Relaxed surfaces of V2MoSe (P4/nmm)

Miller indices refer to the conventional cell with roughly a = 3.1 Å, c = 13.0 Å. A slab's termination, or an adsorbate's site, needn't be the most stable one. Unless it was free, the lattice is the bulk crystal's, which may come from another functional.

A (001) slab (2 Mo, 2 Se and 4 V atoms, net moment 0.9 μB), relaxed in r2SCAN:
8
Lattice="3.1449 0 0 0 3.1449 0 0 0 24.4329" pbc="T T F"
Se 2.359 2.359 7.29
V 0.786 0.786 8.527
Mo 2.359 2.359 10.01
V 0.786 0.786 11.473
V 2.359 2.359 12.96
Mo 0.786 0.786 14.423
V 2.359 2.359 15.905
Se 0.786 0.786 17.143
